Relaxed surfaces of ZrIr (Pm-3m)

Miller indices refer to the conventional cell with roughly a = 3.3 Å. A slab's termination, or an adsorbate's site, needn't be the most stable one. Unless it was free, the lattice is the bulk crystal's, which may come from another functional.

A (110) slab (7 Ir and 7 Zr atoms), relaxed in r2SCAN with the first 6 atoms held:
14
Lattice="3.2934 0 0 0 4.6576 0 0 0 28.9727" pbc="T T F"
Zr 0 0 12.158
Ir 1.647 2.329 12.158
Ir 1.647 0 14.486
Zr 0 2.329 14.486
Zr 0 0 16.815
Ir 1.647 2.329 16.815
Zr 0 0 7.447
Ir 1.647 2.329 7.735
Ir 1.647 0 9.779
Zr 0 2.329 9.833
Zr 0 2.329 19.139
Ir 1.647 0 19.194
Ir 1.647 2.329 21.238
Zr 0 0 21.526

A (211) slab (12 Ir and 12 Zr atoms), relaxed in r2SCAN with the first 8 atoms held:
24
Lattice="4.6576 0 0 0 5.7043 0 0 0 29.7898" pbc="T T F"
Ir 0 0.951 12.878
Zr 0 3.803 12.878
Zr 2.329 1.901 14.223
Ir 2.329 4.754 14.223
Zr 0 0 15.567
Ir 0 2.852 15.567
Ir 2.329 0.951 16.912
Zr 2.329 3.803 16.912
Zr 0 0.344 7.561
Ir 0 3.188 7.746
Zr 2.329 4.025 8.632
Ir 2.329 1.076 8.856
Zr 0 2.25 10.163
Ir 0 5.166 10.164
Ir 2.329 3.363 11.27
Zr 2.329 0.306 11.485
Zr 0 1.595 18.305
Ir 0 4.243 18.52
Ir 2.329 2.44 19.626
Zr 2.329 5.356 19.626
Ir 0 0.826 20.933
Zr 0 3.581 21.158
Ir 2.329 4.418 22.044
Zr 2.329 1.557 22.229

A (111) slab (16 Ir and 16 Zr atoms), relaxed in r2SCAN with the first 14 atoms held:
32
Lattice="4.6576 0 0 0 8.0671 0 0 0 30.2115" pbc="T T F"
Ir 2.329 1.345 12.254
Ir 0 5.378 12.254
Zr 0 0 13.204
Zr 2.329 4.034 13.204
Ir 0 2.689 14.155
Ir 2.329 6.723 14.155
Zr 2.329 1.345 15.106
Zr 0 5.378 15.106
Ir 0 0 16.056
Ir 2.329 4.034 16.056
Zr 0 2.689 17.007
Zr 2.329 6.723 17.007
Ir 2.329 1.345 17.958
Ir 0 5.378 17.958
Zr 0 8.021 7.699
Ir 2.329 6.904 8.643
Ir 0 2.481 8.722
Zr 0 5.207 9.202
Zr 2.329 1.428 9.38
Ir 0 7.865 10.36
Ir 2.329 4.12 10.487
Zr 0 2.665 11.295
Zr 2.329 6.703 11.281
Zr 0 0.019 18.931
Zr 2.329 4.058 18.916
Ir 0 2.602 19.725
Ir 2.329 6.925 19.852
Zr 0 5.295 20.831
Zr 2.329 1.516 21.01
Ir 2.329 4.242 21.49
Ir 0 7.885 21.569
Zr 2.329 6.769 22.513

A (221) slab (28 Ir and 28 Zr atoms), relaxed in r2SCAN with the first 26 atoms held:
56
Lattice="7.3643 0 0 -2.9457 8.8371 0 0 0 30.3692" pbc="T T F"
Zr 4.419 3.928 11.891
Zr 2.946 8.346 11.891
Ir -0.736 2.209 12.44
Ir -2.209 6.628 12.44
Zr 1.473 0.491 12.989
Zr 0 4.91 12.989
Ir 2.209 3.191 13.538
Ir 0.736 7.61 13.538
Zr 4.419 1.473 14.087
Zr 2.946 5.891 14.087
Ir 5.155 4.173 14.636
Ir 3.682 8.592 14.636
Zr 0 2.455 15.185
Zr -1.473 6.873 15.185
Ir 2.209 0.736 15.733
Ir 0.736 5.155 15.733
Zr 2.946 3.437 16.282
Zr 1.473 7.855 16.282
Ir 5.155 1.718 16.831
Ir 3.682 6.137 16.831
Zr 0 0 17.38
Zr -1.473 4.419 17.38
Ir 0.736 2.7 17.929
Ir -0.736 7.119 17.929
Zr 2.946 0.982 18.478
Zr 1.473 5.4 18.478
Zr -2.873 8.83 7.709
Ir 0.931 2.483 8.331
Ir -0.704 7.31 8.338
Zr 3.108 0.969 8.532
Zr 1.393 5.371 8.557
Ir 2.366 8.05 9.212
Ir 3.587 3.707 9.349
Zr 5.933 2.174 9.541
Zr 4.487 6.244 9.568
Ir 0.544 0.189 10.324
Ir -0.535 4.714 10.39
Zr 1.527 2.854 10.812
Zr -0.008 7.455 10.784
Ir 3.916 1.206 11.136
Ir 2.2 5.698 11.291
Ir 3.691 3.63 19.078
Ir 1.975 8.122 19.234
Zr 5.899 1.873 19.586
Zr 4.364 6.474 19.558
Ir 0.929 0.302 20.046
Ir -0.938 4.614 19.979
Zr 1.404 3.084 20.801
Zr -0.042 7.154 20.829
Ir 2.304 5.621 21.02
Ir 3.526 1.279 21.157
Zr 4.499 3.957 21.812
Zr 2.784 8.359 21.837
Ir 6.595 2.018 22.031
Ir 4.961 6.845 22.039
Zr 1.4 0.498 22.66
